Relaxed structures: Ti2SiAsTe2

Sheets with different numbers of (001) layers were taken from layered Ti2SiAsTe2, stacked as in the bulk. Each sheet stands free in vacuum, and its atoms and in-plane lattice relaxed.

Ti2SiAsTe2 (P-4m2), relaxed in LDA (GPAW):
{"group": "P-4m2", "cell": {"a": 3.551, "c": 9.268}, "sites": [["As", "1b", 0.5, 0.5, 0], ["Si", "1a", 0, 0, 0], ["Te", "2g", 0, 0.5, 0.6545], ["Ti", "2g", 0, 0.5, 0.2086]]}

A sheet of Ti2SiAsTe2 (P-4m2), 1 layer, relaxed in r2SCAN+D3(BJ) (our DFT code):
6
Lattice="3.5804 0 0 0 3.5804 0 0 0 19.6407" pbc="T T F"
Te 0 1.79 6.527
Ti 1.79 0 7.867
Si 0 0 9.82
As 1.79 1.79 9.82
Ti 0 1.79 11.773
Te 1.79 0 13.114

A sheet of Ti2SiAsTe2 (P-4m2), 1 layer, relaxed in rVV10 (our DFT code):
6
Lattice="3.6395 0 0 0 3.6395 0 0 0 19.6407" pbc="T T F"
Te 0 1.82 6.481
Ti 1.82 0 7.845
Si 0 0 9.82
As 1.82 1.82 9.82
Ti 0 1.82 11.796
Te 1.82 0 13.16

A sheet of Ti2SiAsTe2 (P-4m2), 1 layer, relaxed in LDA (GPAW):
6
Lattice="3.5371 0 0 0 3.5371 0 0 0 19.6407" pbc="T T F"
Te 0 1.769 6.585
Ti 1.769 0 7.882
Si 0 0 9.82
As 1.769 1.769 9.82
Ti 0 1.769 11.759
Te 1.769 0 13.056

A sheet of Ti2SiAsTe2 (P-4m2), 2 layers, relaxed in r2SCAN+D3(BJ) (our DFT code):
12
Lattice="3.5816 0 0 0 3.5816 0 0 0 29.4782" pbc="T T F"
Te 0 1.791 6.6
Ti 1.791 0 7.939
Si 0 0 9.889
As 1.791 1.791 9.89
Ti 0 1.791 11.841
Te 1.791 0 13.163
Te 0 1.791 16.316
Ti 1.791 0 17.637
Si 0 0 19.589
As 1.791 1.791 19.588
Ti 0 1.791 21.539
Te 1.791 0 22.878

A sheet of Ti2SiAsTe2 (P-4m2), 2 layers, relaxed in rVV10 (our DFT code):
12
Lattice="3.6436 0 0 0 3.6436 0 0 0 29.4782" pbc="T T F"
Te 0 1.822 6.471
Ti 1.822 0 7.834
Si 0 0 9.806
As 1.822 1.822 9.807
Ti 0 1.822 11.781
Te 1.822 0 13.133
Te 0 1.822 16.345
Ti 1.822 0 17.697
Si 0 0 19.672
As 1.822 1.822 19.671
Ti 0 1.822 21.644
Te 1.822 0 23.007

A sheet of Ti2SiAsTe2 (P-4m2), 2 layers, relaxed in LDA (GPAW):
12
Lattice="3.542 0 0 0 3.542 0 0 0 29.4782" pbc="T T F"
Te 0 1.771 6.843
Ti 1.771 0 8.138
Si 0 0 10.071
As 1.771 1.771 10.072
Ti 0 1.771 12.012
Te 1.771 0 13.289
Te 0 1.771 16.19
Ti 1.771 0 17.466
Si 0 0 19.407
As 1.771 1.771 19.406
Ti 0 1.771 21.34
Te 1.771 0 22.636

A sheet of Ti2SiAsTe2 (P-4m2), 3 layers, relaxed in r2SCAN+D3(BJ) (our DFT code):
18
Lattice="3.5825 0 0 0 3.5825 0 0 0 39.3158" pbc="T T F"
Te 0 1.791 6.679
Ti 1.791 0 8.018
Si 0 0 9.968
As 1.791 1.791 9.968
Ti 0 1.791 11.919
Te 1.791 0 13.24
Te 0 1.791 16.39
Ti 1.791 0 17.709
Si 0 0 19.658
As 1.791 1.791 19.658
Ti 0 1.791 21.607
Te 1.791 0 22.926
Te 0 1.791 26.076
Ti 1.791 0 27.396
Si 0 0 29.348
As 1.791 1.791 29.347
Ti 0 1.791 31.298
Te 1.791 0 32.637

A sheet of Ti2SiAsTe2 (P-4m2), 3 layers, relaxed in rVV10 (our DFT code):
18
Lattice="3.645 0 0 0 3.645 0 0 0 39.3158" pbc="T T F"
Te 0 1.822 6.465
Ti 1.822 0 7.827
Si 0 0 9.799
As 1.822 1.822 9.8
Ti 0 1.822 11.774
Te 1.822 0 13.124
Te 0 1.822 16.335
Ti 1.822 0 17.685
Si 0 0 19.658
As 1.822 1.822 19.658
Ti 0 1.822 21.63
Te 1.822 0 22.981
Te 0 1.822 26.191
Ti 1.822 0 27.542
Si 0 0 29.517
As 1.822 1.822 29.516
Ti 0 1.822 31.489
Te 1.822 0 32.851

A sheet of Ti2SiAsTe2 (P-4m2), 3 layers, relaxed in LDA (GPAW):
18
Lattice="3.5444 0 0 0 3.5444 0 0 0 39.3158" pbc="T T F"
Te 0 1.772 7.099
Ti 1.772 0 8.393
Si 0 0 10.325
As 1.772 1.772 10.327
Ti 0 1.772 12.266
Te 1.772 0 13.541
Te 0 1.772 16.446
Ti 1.772 0 17.722
Si 0 0 19.658
As 1.772 1.772 19.658
Ti 0 1.772 21.593
Te 1.772 0 22.87
Te 0 1.772 25.775
Ti 1.772 0 27.05
Si 0 0 28.99
As 1.772 1.772 28.989
Ti 0 1.772 30.923
Te 1.772 0 32.217
